Relaxed structures: Rb2Sc2F4Br3Cl

Biaxial strain was applied to Rb2Sc2F4Br3Cl in the (001) plane. Positive strain is tensile. The atoms and the rest of the lattice relaxed, so that the only stress is the imposed one.

Rb2Sc2F4Br3Cl (I4mm), relaxed in LDA (CP2K):
{"group": "I4mm", "cell": {"a": 5.648, "c": 17.458}, "sites": [["Br", "2a", 0, 0, 0.1001], ["Br", "2a", 0, 0, 0.3979], ["Br", "2a", 0, 0, 0.604], ["Cl", "2a", 0, 0, 0.8951], ["F", "8c", 0.2498, 0.2498, 0.2518], ["Rb", "4b", 0, 0.5, 0.4962], ["Sc", "2a", 0, 0, 0.2488], ["Sc", "2a", 0, 0, 0.7544]]}

Rb2Sc2F4Br3Cl (I4mm), -1.5% biaxial strain in the (001) plane, relaxed in r2SCAN (our DFT code):
{"group": "I4mm", "cell": {"a": 5.661, "c": 18.147}, "sites": [["Br", "2a", 0, 0, 0.1032], ["Br", "2a", 0, 0, 0.3952], ["Br", "2a", 0, 0, 0.6066], ["Cl", "2a", 0, 0, 0.8921], ["F", "8c", 0.2498, 0.2498, 0.2517], ["Rb", "4b", 0, 0.5, 0.4966], ["Sc", "2a", 0, 0, 0.2488], ["Sc", "2a", 0, 0, 0.7542]]}

Rb2Sc2F4Br3Cl (I4mm), -1.5% biaxial strain in the (001) plane, relaxed in PBEsol (our DFT code):
{"group": "I4mm", "cell": {"a": 5.639, "c": 17.896}, "sites": [["Br", "2a", 0, 0, 0.102], ["Br", "2a", 0, 0, 0.3965], ["Br", "2a", 0, 0, 0.6055], ["Cl", "2a", 0, 0, 0.8932], ["F", "8c", 0.2498, 0.2498, 0.2516], ["Rb", "4b", 0, 0.5, 0.4966], ["Sc", "2a", 0, 0, 0.2488], ["Sc", "2a", 0, 0, 0.7543]]}

Rb2Sc2F4Br3Cl (I4mm), -1.5% biaxial strain in the (001) plane, relaxed in LDA (CP2K):
{"group": "I4mm", "cell": {"a": 5.564, "c": 17.598}, "sites": [["Br", "2a", 0, 0, 0.1009], ["Br", "2a", 0, 0, 0.3967], ["Br", "2a", 0, 0, 0.605], ["Cl", "2a", 0, 0, 0.8946], ["F", "8c", 0.2499, 0.2499, 0.2518], ["Rb", "4b", 0, 0.5, 0.4962], ["Sc", "2a", 0, 0, 0.2483], ["Sc", "2a", 0, 0, 0.7549]]}

Rb2Sc2F4Br3Cl (I4mm), -3% biaxial strain in the (001) plane, relaxed in r2SCAN (our DFT code):
{"group": "I4mm", "cell": {"a": 5.574, "c": 18.295}, "sites": [["Br", "2a", 0, 0, 0.1038], ["Br", "2a", 0, 0, 0.394], ["Br", "2a", 0, 0, 0.6077], ["Cl", "2a", 0, 0, 0.8918], ["F", "8c", 0.2499, 0.2499, 0.2517], ["Rb", "4b", 0, 0.5, 0.4966], ["Sc", "2a", 0, 0, 0.248], ["Sc", "2a", 0, 0, 0.7549]]}

Rb2Sc2F4Br3Cl (I4mm), -3% biaxial strain in the (001) plane, relaxed in PBEsol (our DFT code):
{"group": "I4mm", "cell": {"a": 5.553, "c": 18.046}, "sites": [["Br", "2a", 0, 0, 0.1026], ["Br", "2a", 0, 0, 0.3951], ["Br", "2a", 0, 0, 0.6066], ["Cl", "2a", 0, 0, 0.8929], ["F", "8c", 0.2499, 0.2499, 0.2516], ["Rb", "4b", 0, 0.5, 0.4966], ["Sc", "2a", 0, 0, 0.2479], ["Sc", "2a", 0, 0, 0.7551]]}

Rb2Sc2F4Br3Cl (I4mm), -3% biaxial strain in the (001) plane, relaxed in LDA (CP2K):
{"group": "I4mm", "cell": {"a": 5.479, "c": 17.75}, "sites": [["Br", "2a", 0, 0, 0.1014], ["Br", "2a", 0, 0, 0.3952], ["Br", "2a", 0, 0, 0.6063], ["Cl", "2a", 0, 0, 0.8944], ["F", "8c", 0.2499, 0.2499, 0.2518], ["Rb", "4b", 0, 0.5, 0.4962], ["Sc", "2a", 0, 0, 0.2472], ["Sc", "2a", 0, 0, 0.7558]]}

Rb2Sc2F4Br3Cl (I4mm), -4.5% biaxial strain in the (001) plane, relaxed in r2SCAN (our DFT code):
{"group": "I4mm", "cell": {"a": 5.488, "c": 18.454}, "sites": [["Br", "2a", 0, 0, 0.104], ["Br", "2a", 0, 0, 0.3923], ["Br", "2a", 0, 0, 0.6091], ["Cl", "2a", 0, 0, 0.8919], ["F", "8c", 0.2499, 0.2499, 0.2517], ["Rb", "4b", 0, 0.5, 0.4965], ["Sc", "2a", 0, 0, 0.2462], ["Sc", "2a", 0, 0, 0.7566]]}

Rb2Sc2F4Br3Cl (I4mm), -4.5% biaxial strain in the (001) plane, relaxed in PBEsol (our DFT code):
{"group": "I4mm", "cell": {"a": 5.467, "c": 18.209}, "sites": [["Br", "2a", 0, 0, 0.1027], ["Br", "2a", 0, 0, 0.3933], ["Br", "2a", 0, 0, 0.6082], ["Cl", "2a", 0, 0, 0.8931], ["F", "8c", 0.2499, 0.2499, 0.2517], ["Rb", "4b", 0, 0.5, 0.4965], ["Sc", "2a", 0, 0, 0.2459], ["Sc", "2a", 0, 0, 0.757]]}

Rb2Sc2F4Br3Cl (I4mm), -4.5% biaxial strain in the (001) plane, relaxed in LDA (CP2K):
{"group": "I4mm", "cell": {"a": 5.394, "c": 17.922}, "sites": [["Br", "2a", 0, 0, 0.1012], ["Br", "2a", 0, 0, 0.393], ["Br", "2a", 0, 0, 0.6082], ["Cl", "2a", 0, 0, 0.8948], ["F", "8c", 0.2499, 0.2499, 0.2519], ["Rb", "4b", 0, 0.5, 0.4961], ["Sc", "2a", 0, 0, 0.2446], ["Sc", "2a", 0, 0, 0.7583]]}

Rb2Sc2F4Br3Cl (I4mm), -4.5% biaxial strain in the (001) plane, other dimensions held, relaxed in r2SCAN (our DFT code):
{"group": "I4mm", "cell": {"a": 5.488, "c": 18.005}, "sites": [["Br", "2a", 0, 0, 0.102], ["Br", "2a", 0, 0, 0.3942], ["Br", "2a", 0, 0, 0.6071], ["Cl", "2a", 0, 0, 0.894], ["F", "8c", 0.2499, 0.2499, 0.2518], ["Rb", "4b", 0, 0.5, 0.4963], ["Sc", "2a", 0, 0, 0.2466], ["Sc", "2a", 0, 0, 0.7561]]}

Rb2Sc2F4Br3Cl (I4mm), -4.5% biaxial strain in the (001) plane, other dimensions held, relaxed in PBEsol (our DFT code):
{"group": "I4mm", "cell": {"a": 5.467, "c": 17.756}, "sites": [["Br", "2a", 0, 0, 0.1007], ["Br", "2a", 0, 0, 0.3953], ["Br", "2a", 0, 0, 0.6061], ["Cl", "2a", 0, 0, 0.8953], ["F", "8c", 0.2499, 0.2499, 0.2518], ["Rb", "4b", 0, 0.5, 0.4963], ["Sc", "2a", 0, 0, 0.2464], ["Sc", "2a", 0, 0, 0.7564]]}

Rb2Sc2F4Br3Cl (I4mm), -4.5% biaxial strain in the (001) plane, other dimensions held, relaxed in LDA (CP2K):
{"group": "I4mm", "cell": {"a": 5.394, "c": 17.458}, "sites": [["Br", "2a", 0, 0, 0.0993], ["Br", "2a", 0, 0, 0.3952], ["Br", "2a", 0, 0, 0.606], ["Cl", "2a", 0, 0, 0.8968], ["F", "8c", 0.2499, 0.2499, 0.252], ["Rb", "4b", 0, 0.5, 0.4959], ["Sc", "2a", 0, 0, 0.2453], ["Sc", "2a", 0, 0, 0.7575]]}
